Relaxed structures from a DFT study of a Si dangling bond (backed by two Si and one O) near the interface of HfSiO4 on Si(001)

They can include metastable forms and reference structures, such as a clean host or a free molecule. Learned potentials proposed many of the starting structures, and made any amorphous part.

A periodic cell (H3Hf19O88Si123, charge +1), relaxed in HSE06:
233
Lattice="10.8885 0 0 0 10.8885 0 -1.2979 0.0441 32.6726" pbc="T T T"
O 3.584 6.802 0.109
O 9.212 1.413 0.158
O 1.154 3.925 0.205
Si 4.849 5.799 0.397
Si 5.603 10.232 0.45
Si 0.188 5.268 0.478
Si 8.072 2.492 0.623
Si 7.401 8.634 0.63
Si 10.248 0.273 0.676
Si 2.545 7.923 0.727
Si 2.096 2.995 1.113
Si 9.292 4.172 1.73
Si 6.469 1.216 1.767
Si 6.446 6.856 1.81
Si 3.925 4.143 1.884
Si 3.841 9.505 1.869
Si 9.136 9.53 1.924
Si 0.975 1.264 2.065
Si 1.087 6.739 2.065
Si 7.873 5.471 3.106
Si 5.195 2.644 3.171
Si 10.54 8.16 3.247
Si 7.825 0.01 3.296
Si 10.564 2.842 3.277
Si 5.117 8.128 3.29
Si 2.479 10.837 3.264
Si 2.481 5.402 3.366
Si 6.555 4.066 4.509
Si 3.793 1.368 4.594
Si 9.219 1.393 4.6
Si 9.177 6.798 4.579
Si 1.068 9.497 4.593
Si 6.482 9.511 4.636
Si 1.073 4.076 4.684
Si 3.821 6.792 4.692
Si 10.607 0.014 5.927
Si 5.209 5.403 5.949
Si 2.433 2.692 5.99
Si 7.879 2.752 5.952
Si 10.566 5.468 5.96
Si 2.415 8.159 5.986
Si 7.852 8.151 5.974
Si 5.133 10.891 5.97
Si 1.064 1.339 7.342
Si 6.514 1.372 7.297
Si 3.812 4.076 7.303
Si 9.233 4.095 7.336
Si 1.044 6.811 7.324
Si 6.519 6.781 7.349
Si 3.777 9.534 7.342
Si 9.241 9.534 7.283
Si 2.435 5.447 8.64
Si 7.876 10.887 8.639
Si -0.294 2.723 8.685
Si 5.167 2.729 8.663
Si 7.883 5.44 8.717
Si -0.3 8.186 8.664
Si 5.144 8.159 8.689
Si 2.422 10.883 8.713
Si 3.817 1.381 10.023
Si 9.205 1.355 10.022
Si 1.098 4.095 10.017
Si 3.762 6.8 10.038
Si 9.245 6.835 10.039
Si 6.534 9.532 10.026
Si 6.501 4.076 10.06
Si 1.053 9.51 10.055
Si 5.178 0.021 11.371
Si 7.84 2.685 11.41
Si 2.489 2.765 11.375
Si -0.259 5.473 11.358
Si 5.134 5.457 11.396
Si 2.413 8.152 11.422
Si 7.88 8.176 11.411
Si -0.327 10.881 11.369
Si 1.095 1.368 12.618
Si 9.238 4.104 12.646
Si 3.825 9.545 12.704
Si 6.478 1.341 12.833
Si 3.824 4.11 12.815
Si 1.061 6.789 12.81
Si 6.487 6.82 12.752
Si 9.221 9.546 12.788
Si -0.24 2.748 13.911
Si 2.439 0.034 13.985
Si 7.848 5.392 14.025
Si -0.328 8.161 14.143
Si 5.164 8.237 14.124
Si 5.149 2.738 14.223
Si 2.465 5.467 14.188
Si 7.836 10.85 14.195
Si 9.301 1.441 15.272
Si 1.045 4.034 15.396
Si 9.079 6.816 15.412
Si 1.146 9.552 15.369
Si 3.663 1.377 15.486
Si 3.853 6.869 15.53
Si 6.601 4.069 15.555
Si 6.51 9.484 15.671
Si -0.138 0.181 16.565
Si -0.503 5.302 16.564
Si 5.623 5.871 16.689
Si 8.353 2.964 16.777
Si 2.731 8.529 16.802
Si 4.889 10.789 16.811
Si 1.998 2.435 16.855
Si 7.319 7.539 16.873
O 9.357 4.199 17.211
O 0.895 1.258 17.306
O 3.834 9.646 17.5
H 9.986 10.327 17.594
O 0.303 6.179 17.661
O 5.346 0.812 18.099
O 8.202 2.058 18.092
H 5.239 5.506 18.074
O 2.343 2.97 18.339
O 2.062 8.215 18.258
O 7.635 7.54 18.481
Hf 0.581 7.173 19.293
O 3.151 0.659 19.614
Si 4.782 1.012 19.598
O -0.331 0.465 19.824
O 9.912 8.572 19.765
Hf 3.19 9.433 19.879
Hf 8.828 1.743 19.951
Hf 1.52 2.123 19.98
O 9.809 5.901 20.008
O 4.149 7.751 20.05
O 5.084 2.466 20.209
O -0.121 3.274 20.152
O 4.34 5.071 20.247
O 7.497 0.416 20.31
O 1.95 6.273 20.307
O 1.265 9.236 20.316
Hf 8.241 7.31 20.351
O 8.325 3.658 20.453
Si -0.233 9.858 20.492
O 5.196 10.556 20.471
Si 9.715 4.406 20.723
Si 3.518 6.398 20.714
Si 4.248 3.641 20.994
O 2.708 3.195 21.076
O 7.587 9.004 21.264
Si 6.616 10.381 21.439
O 7.049 6.252 21.659
O 1.384 0.971 21.873
O 3.165 9.777 22.044
O 9.321 1.676 22.11
O -0.619 9.924 22.054
O 9.963 4.754 22.295
O 3.627 6.628 22.29
O 9.287 7.379 22.343
O 4.905 3.893 22.488
O 5.736 9.261 22.609
Si 2.66 0.312 22.696
O 6.913 0.573 22.663
O 3.823 1.367 22.923
Si 8.01 1.681 23.124
Si 9.659 6.057 23.217
Hf 7.347 8.021 23.188
Hf -0.191 0.419 23.295
Hf 6.553 5.061 23.309
Hf 4.135 8.217 23.335
O 7.307 3.108 23.379
O 5.737 6.98 23.894
O 8.248 5.912 24.046
O 2.094 8.009 24.042
O 1.834 10.913 24.073
Hf 4.59 2.685 24.187
O 0.04 6.218 24.179
O 8.903 1.017 24.354
O 7.858 9.14 24.668
Si 1.332 6.845 24.894
O -0.24 10.058 24.953
O 5.646 1.295 25.052
O 5.628 4.399 25.159
O 2.42 5.688 25.24
O 3.961 9.262 25.191
O 3.032 3.145 25.316
Hf 1.721 9.473 25.697
Hf 8.852 10.343 25.789
Si 2.526 4.397 26.204
O 0.946 7.721 26.198
Si 5.894 1.113 26.612
Si 4.516 9.309 26.712
O 7.431 0.681 26.941
O 1.075 4.253 26.935
O -1.056 1.2 26.989
O 5.662 8.223 27.071
Hf 5.717 4.444 27.183
O 1.269 10.752 27.153
O 5.017 10.776 27.162
O 5.632 2.521 27.319
O 9.007 9.216 27.415
O 3.584 4.622 27.451
O 3.166 9.102 27.565
O 7.625 4.733 27.736
Si 0.235 0.809 27.826
O 1.089 2.05 28.502
O 5.207 6.159 28.603
Si 5.83 7.664 28.606
Hf 8.425 1.104 28.682
Hf 0.584 4.135 28.776
O 9.561 3.236 28.901
Si 8.497 8.916 28.904
Si 8.63 4.615 28.99
O 7.412 7.697 28.976
O -0.942 5.633 29.075
O -0.544 0.271 29.182
O 3.379 0.858 29.24
O 7.864 10.282 29.483
O 5.231 3.829 29.564
O 1.609 5.785 29.616
O 4.952 8.543 29.617
Hf 3.402 9.763 29.645
Hf 3.679 5.075 29.661
Si 2.195 1.764 29.758
O 7.175 2.09 29.774
O -1.075 8.525 29.833
O 1.625 8.921 29.944
O 2.36 3.39 29.96
O 7.705 4.564 30.333
Si 6.538 3.406 30.419
Hf 0.148 7.037 30.397
Hf 0.215 10.179 30.794
O 1.391 0.946 30.906
O 3.988 5.436 31.564
O 3.81 10.252 31.586
O -0.939 6.066 31.728
H 6.556 8.276 31.946
O 6.105 3.184 31.957
O 0.425 8.419 32.053
O -1.149 10.685 32.066

A periodic cell (H3Hf19O88Si123, net moment 1 μB), relaxed in HSE06:
233
Lattice="10.8885 0 0 0 10.8885 0 -1.2979 0.0441 32.6726" pbc="T T T"
O 1.18 3.922 0.105
O 3.594 6.807 0.102
O 9.231 1.417 0.166
Si 4.83 5.768 0.44
Si 0.24 5.223 0.473
Si 5.616 10.239 0.464
Si 8.094 2.494 0.636
Si 7.415 8.645 0.649
Si 10.314 0.317 0.707
Si 2.271 2.853 0.734
Si 2.555 7.919 0.739
Si 9.317 4.176 1.737
Si 6.474 1.23 1.772
Si 6.443 6.864 1.811
Si 3.846 4.127 1.877
Si 3.842 9.519 1.873
Si 9.164 9.557 1.915
Si 1.03 1.383 2.032
Si 1.099 6.725 2.069
Si 5.181 2.675 3.147
Si 7.882 5.481 3.097
Si 10.55 8.164 3.235
Si 2.461 10.876 3.232
Si 7.839 0.022 3.295
Si 10.576 2.834 3.279
Si 5.12 8.14 3.294
Si 2.508 5.412 3.37
Si 6.552 4.078 4.495
Si 3.799 1.379 4.575
Si 9.218 1.421 4.601
Si 9.185 6.807 4.572
Si 1.074 9.519 4.572
Si 6.49 9.525 4.631
Si 1.079 4.09 4.671
Si 3.813 6.814 4.697
Si 10.607 0.028 5.914
Si 5.211 5.421 5.939
Si 5.135 0.018 5.961
Si 2.438 2.703 5.977
Si 7.869 2.764 5.95
Si 10.575 5.476 5.953
Si 2.417 8.189 5.983
Si 7.858 8.161 5.967
Si 1.069 1.35 7.331
Si 6.511 1.387 7.296
Si 3.816 4.087 7.293
Si 9.234 4.108 7.327
Si 1.047 6.828 7.314
Si 6.523 6.792 7.343
Si 9.247 9.547 7.276
Si 3.78 9.553 7.339
Si 7.878 0.011 8.631
Si 2.438 5.46 8.63
Si -0.291 2.733 8.675
Si 5.166 2.742 8.661
Si 7.888 5.451 8.711
Si -0.297 8.197 8.659
Si 5.147 8.172 8.681
Si 2.424 10.899 8.71
Si 3.818 1.394 10.022
Si 9.21 1.365 10.015
Si 1.101 4.106 10.007
Si 3.766 6.81 10.031
Si 9.249 6.846 10.035
Si 1.057 9.52 10.05
Si 6.537 9.542 10.02
Si 6.505 4.086 10.056
Si 5.181 0.031 11.366
Si 7.845 2.694 11.405
Si 2.489 2.777 11.371
Si -0.255 5.482 11.352
Si 5.137 5.467 11.392
Si 2.417 8.161 11.417
Si 7.883 8.185 11.407
Si -0.323 10.89 11.364
Si 1.099 1.376 12.615
Si 9.243 4.112 12.642
Si 6.491 6.827 12.748
Si 3.829 9.553 12.7
Si 6.482 1.348 12.829
Si 3.827 4.118 12.811
Si 1.065 6.796 12.805
Si 9.225 9.554 12.785
Si -0.236 2.755 13.909
Si 2.443 0.04 13.982
Si 7.852 5.398 14.022
Si -0.324 8.167 14.139
Si 5.168 8.244 14.121
Si 5.152 2.744 14.22
Si 2.468 5.474 14.185
Si 7.839 10.857 14.192
Si 9.306 1.445 15.269
Si 1.052 4.037 15.396
Si 9.084 6.821 15.41
Si 1.152 9.556 15.367
Si 3.668 1.381 15.485
Si 3.858 6.874 15.527
Si 6.606 4.072 15.553
Si 6.515 9.489 15.671
Si -0.133 0.185 16.561
Si -0.5 5.304 16.56
Si 5.627 5.876 16.686
Si 8.358 2.965 16.776
Si 2.736 8.531 16.801
Si 4.892 10.792 16.811
Si 2.003 2.437 16.857
Si 7.324 7.541 16.874
O 9.361 4.201 17.212
O 0.9 1.258 17.309
O 3.839 9.648 17.504
H 9.99 10.331 17.591
O 0.306 6.18 17.66
O 5.349 0.814 18.101
O 8.211 2.058 18.093
H 5.243 5.511 18.071
O 2.348 2.966 18.345
O 2.069 8.213 18.259
O 7.64 7.536 18.484
Hf 0.587 7.169 19.291
O 3.157 0.655 19.618
Si 4.787 1.008 19.6
O -0.321 0.457 19.824
O 9.921 8.566 19.765
Hf 3.198 9.427 19.878
Hf 8.836 1.735 19.95
Hf 1.527 2.117 19.984
O 9.816 5.894 20.009
O 4.154 7.744 20.054
O 5.09 2.459 20.217
O -0.113 3.268 20.154
O 7.504 0.406 20.305
O 4.347 5.062 20.253
O 1.957 6.264 20.302
O 1.274 9.229 20.318
O 8.332 3.649 20.45
Hf 8.245 7.301 20.355
Si -0.225 9.851 20.493
O 5.204 10.551 20.47
Si 9.72 4.399 20.723
Si 3.523 6.389 20.717
Si 4.254 3.633 21.004
O 2.714 3.19 21.081
O 7.595 8.997 21.264
Si 6.624 10.374 21.439
O 7.057 6.242 21.661
O 1.391 0.962 21.878
O 3.173 9.773 22.045
O 9.332 1.665 22.104
O -0.611 9.915 22.054
O 9.965 4.746 22.295
O 3.628 6.617 22.292
O 9.294 7.372 22.342
O 4.911 3.885 22.497
O 5.743 9.257 22.607
Si 2.667 0.306 22.704
O 6.922 0.572 22.658
O 3.826 1.366 22.928
Si 8.024 1.675 23.122
Si 9.664 6.051 23.217
Hf 7.353 8.014 23.19
Hf -0.182 0.403 23.304
Hf 6.561 5.048 23.327
Hf 4.14 8.211 23.335
O 7.338 3.112 23.371
O 5.742 6.975 23.893
O 2.102 7.997 24.042
O 8.256 5.911 24.05
O 1.843 10.903 24.081
Hf 4.576 2.689 24.205
O 0.048 6.208 24.174
O 8.914 1.007 24.35
O 7.864 9.139 24.661
Si 1.339 6.833 24.894
O 5.656 1.303 25.04
O -0.234 10.043 24.952
O 5.63 4.389 25.164
O 2.422 5.674 25.238
O 3.974 9.244 25.181
O 3.016 3.135 25.329
Hf 1.74 9.455 25.717
Hf 8.864 10.332 25.799
Si 2.524 4.393 26.221
O 0.949 7.707 26.197
Si 5.905 1.105 26.6
Si 4.521 9.292 26.709
O 7.441 0.68 26.929
O -1.054 1.185 26.979
O 1.074 4.259 26.952
O 5.654 8.194 27.069
O 5.04 10.756 27.13
Hf 5.714 4.433 27.213
O 1.245 10.716 27.166
O 5.628 2.507 27.312
O 9.001 9.191 27.411
O 3.589 4.616 27.453
O 3.158 9.106 27.54
O 7.628 4.719 27.743
Si 0.226 0.794 27.832
O 1.106 2.031 28.474
O 5.2 6.149 28.624
Si 5.818 7.653 28.613
Hf 8.422 1.097 28.686
Hf 0.592 4.114 28.797
O 9.565 3.214 28.899
Si 8.494 8.899 28.907
Si 8.64 4.598 28.996
O 7.402 7.688 28.979
O -0.932 5.61 29.079
O -0.561 0.272 29.183
O 3.441 0.847 29.176
O 7.856 10.269 29.471
O 5.248 3.822 29.556
O 1.613 5.75 29.64
O 4.933 8.549 29.6
Si 2.242 1.73 29.702
Hf 3.679 5.058 29.705
Hf 3.383 9.765 29.679
O 7.173 2.08 29.773
O -1.078 8.51 29.833
O 2.386 3.352 29.938
O 1.624 8.865 29.941
O 7.716 4.55 30.336
Si 6.546 3.396 30.43
Hf 0.16 7.026 30.422
O 1.464 0.829 30.799
Hf 0.202 10.145 30.791
O 3.981 5.41 31.59
O 3.834 10.249 31.588
O -0.946 6.092 31.742
O 6.115 3.175 31.963
H 6.555 8.289 31.958
O 0.428 8.422 32.063
O -1.12 10.721 32.063

A periodic cell (H3Hf19O88Si123, charge -1), relaxed in HSE06:
233
Lattice="10.8885 0 0 0 10.8885 0 -1.2979 0.0441 32.6726" pbc="T T T"
O 1.144 3.935 0.073
O 3.572 6.802 0.105
O 9.243 1.434 0.18
Si 2.346 2.766 0.39
Si 0.241 5.218 0.475
Si 4.781 5.729 0.485
Si 5.622 10.245 0.493
Si 10.373 0.377 0.734
Si 8.102 2.505 0.653
Si 7.418 8.649 0.676
Si 2.544 7.916 0.761
Si 6.47 1.246 1.785
Si 3.731 4.054 1.835
Si 9.315 4.193 1.752
Si 6.419 6.862 1.816
Si 3.831 9.53 1.884
Si 9.188 9.587 1.903
Si 1.114 1.503 1.981
Si 1.087 6.72 2.085
Si 5.149 2.701 3.127
Si 7.866 5.49 3.102
Si 2.435 0.023 3.211
Si 10.544 8.177 3.235
Si 7.846 0.032 3.294
Si 10.589 2.838 3.27
Si 5.111 8.148 3.301
Si 2.509 5.4 3.364
Si 6.532 4.081 4.488
Si 3.792 1.385 4.565
Si 9.222 1.44 4.595
Si 9.175 6.819 4.572
Si 1.072 9.539 4.562
Si 6.488 9.537 4.628
Si 1.066 4.105 4.675
Si 3.795 6.816 4.694
Si 10.601 0.039 5.91
Si 7.859 2.772 5.943
Si 5.2 5.429 5.937
Si 5.128 0.031 5.957
Si 2.43 2.712 5.97
Si 10.565 5.489 5.956
Si 2.409 8.202 5.978
Si 7.851 8.171 5.969
Si 1.063 1.359 7.329
Si 6.504 1.398 7.295
Si 3.807 4.094 7.292
Si 9.222 4.116 7.324
Si 1.039 6.841 7.313
Si 6.514 6.799 7.342
Si 3.773 9.562 7.336
Si 9.241 9.559 7.275
Si 7.87 0.02 8.631
Si 2.429 5.469 8.629
Si 2.417 0.02 8.71
Si -0.3 2.742 8.673
Si 5.157 2.751 8.662
Si 7.878 5.459 8.712
Si -0.305 8.208 8.66
Si 5.138 8.18 8.681
Si 3.81 1.403 10.023
Si 9.203 1.373 10.016
Si 1.092 4.114 10.007
Si 3.757 6.817 10.032
Si 9.241 6.854 10.036
Si 6.53 9.55 10.02
Si 6.497 4.094 10.058
Si 1.051 9.53 10.052
Si 5.173 0.038 11.368
Si 7.837 2.702 11.408
Si 2.48 2.784 11.373
Si -0.264 5.489 11.354
Si 5.128 5.474 11.395
Si 2.409 8.168 11.42
Si 7.874 8.193 11.409
Si -0.331 10.898 11.367
Si 1.091 1.383 12.619
Si 9.236 4.119 12.647
Si 3.822 9.56 12.704
Si 6.474 1.355 12.832
Si 3.819 4.125 12.815
Si 1.057 6.803 12.809
Si 6.483 6.834 12.752
Si 9.218 9.56 12.788
Si -0.242 2.762 13.914
Si 2.435 0.046 13.988
Si 7.844 5.404 14.027
Si -0.332 8.173 14.144
Si 5.16 8.251 14.127
Si 5.144 2.75 14.226
Si 2.46 5.479 14.191
Si 7.831 10.863 14.196
Si 9.299 1.451 15.272
Si 1.046 4.041 15.404
Si 9.076 6.826 15.416
Si 1.145 9.561 15.374
Si 3.66 1.386 15.493
Si 3.85 6.881 15.533
Si 6.599 4.077 15.559
Si 6.508 9.494 15.678
Si -0.141 0.19 16.565
Si -0.508 5.308 16.565
Si 5.62 5.882 16.691
Si 8.353 2.967 16.783
Si 2.729 8.536 16.81
Si 4.884 10.796 16.818
Si 1.995 2.44 16.868
Si 7.318 7.546 16.882
O 9.355 4.205 17.22
O 0.89 1.262 17.316
O 3.832 9.652 17.516
H 9.981 10.338 17.596
O 0.298 6.183 17.668
O 5.34 0.818 18.111
O 8.21 2.059 18.1
H 5.236 5.52 18.077
O 2.064 8.215 18.27
O 2.338 2.963 18.36
O 7.632 7.537 18.494
Hf 0.58 7.17 19.299
O 3.149 0.655 19.63
Si 4.78 1.008 19.61
O -0.323 0.455 19.834
O 9.916 8.566 19.772
Hf 3.192 9.428 19.894
Hf 8.831 1.73 19.959
Hf 1.52 2.114 20.002
O 9.809 5.892 20.015
O 4.145 7.742 20.072
O 5.083 2.458 20.229
O -0.117 3.269 20.164
O 7.497 0.403 20.308
O 4.339 5.059 20.266
O 1.949 6.261 20.308
O 1.269 9.225 20.331
O 8.327 3.646 20.45
Hf 8.235 7.298 20.367
Si -0.23 9.849 20.506
O 5.197 10.55 20.477
Si 9.711 4.398 20.729
Si 3.514 6.385 20.731
Si 4.249 3.632 21.02
O 2.708 3.189 21.096
O 7.59 8.998 21.271
Si 6.618 10.374 21.449
O 7.053 6.239 21.667
O 1.385 0.96 21.895
O 9.329 1.659 22.108
O 3.167 9.778 22.058
O -0.618 9.91 22.064
O 9.951 4.745 22.301
O 3.613 6.608 22.305
O 9.288 7.372 22.346
O 4.907 3.884 22.512
O 5.737 9.259 22.612
Si 2.66 0.308 22.727
O 6.918 0.578 22.66
O 3.816 1.371 22.945
Si 8.024 1.676 23.13
Si 9.655 6.051 23.222
Hf 7.346 8.016 23.201
Hf -0.188 0.392 23.326
Hf 4.131 8.209 23.343
O 7.357 3.123 23.369
Hf 6.556 5.042 23.351
O 5.735 6.977 23.897
O 2.093 7.991 24.048
O 8.25 5.918 24.061
O 1.838 10.902 24.104
Hf 4.554 2.703 24.229
O 0.041 6.203 24.173
O 8.91 1.004 24.357
O 7.858 9.146 24.664
Si 1.332 6.826 24.897
O 5.67 1.331 25.026
O -0.244 10.035 24.961
O 5.623 4.391 25.171
O 2.409 5.661 25.237
O 3.972 9.224 25.176
O 2.993 3.128 25.351
Hf 1.742 9.439 25.75
Hf 8.86 10.328 25.823
Si 2.514 4.395 26.242
O 0.939 7.691 26.203
Si 5.908 1.112 26.588
Si 4.51 9.288 26.711
O 7.44 0.688 26.926
O -1.065 1.171 26.985
O 1.071 4.267 26.982
O 5.624 8.177 27.082
O 5.053 10.748 27.078
O 1.178 10.645 27.218
O 5.624 2.51 27.304
Hf 5.705 4.438 27.252
O 8.967 9.175 27.424
O 3.594 4.63 27.451
O 3.129 9.133 27.515
O 7.626 4.725 27.759
Si 0.197 0.776 27.862
O 1.122 2.006 28.445
Si 5.77 7.67 28.643
Hf 8.399 1.102 28.702
O 5.17 6.161 28.665
Hf 0.596 4.083 28.83
O 9.558 3.2 28.9
Si 8.461 8.895 28.927
Si 8.646 4.594 29.008
O 7.355 7.7 29.01
O 3.558 0.858 29.09
O -0.922 5.595 29.089
O -0.604 0.301 29.216
O 5.266 3.836 29.549
O 7.83 10.272 29.476
Si 2.321 1.69 29.614
O 4.867 8.589 29.587
Hf 3.67 5.05 29.749
O 1.609 5.705 29.677
Hf 3.312 9.806 29.735
O 7.16 2.083 29.788
O -1.104 8.503 29.844
O 2.431 3.309 29.879
O 1.593 8.757 29.953
O 7.726 4.548 30.348
Si 6.548 3.404 30.449
Hf 0.17 7.017 30.442
O 1.615 0.582 30.576
Hf 0.168 10.089 30.785
O 3.957 5.384 31.624
O 3.855 10.246 31.608
O -0.968 6.13 31.758
O 6.115 3.186 31.976
H 6.537 8.297 31.976
O 0.405 8.429 32.092
O -1.078 10.778 32.069
